Relaxed surfaces of TeSe5Bi4 (P2/m)

Miller indices refer to the conventional cell with roughly a = 7.3 Å, b = 4.2 Å, c = 10.1 Å, beta = 103.9°. A slab's termination, or an adsorbate's site, needn't be the most stable one. Unless it was free, the lattice is the bulk crystal's, which may come from another functional.

A (001) slab (8 Bi, 10 Se and 2 Te atoms), relaxed in r2SCAN+rVV10:
20
Lattice="4.1915 0 0 0 7.2509 0 0 0 31.5651" pbc="T T F"
Se 0 2.425 7.23
Se 2.096 6.018 7.347
Bi 2.096 1.241 8.763
Bi 0 4.779 8.86
Te 0 0.003 10.846
Se 2.096 3.629 10.845
Bi 0 2.481 12.824
Bi 2.096 6.02 12.925
Se 2.096 1.245 14.348
Se 0 4.833 14.465
Se 0 0.028 17.1
Se 2.096 3.615 17.217
Bi 2.096 6.092 18.64
Bi 0 2.379 18.741
Se 2.096 1.231 20.72
Te 0 4.858 20.719
Bi 0 0.082 22.705
Bi 2.096 3.619 22.802
Se 2.096 6.094 24.218
Se 0 2.436 24.335
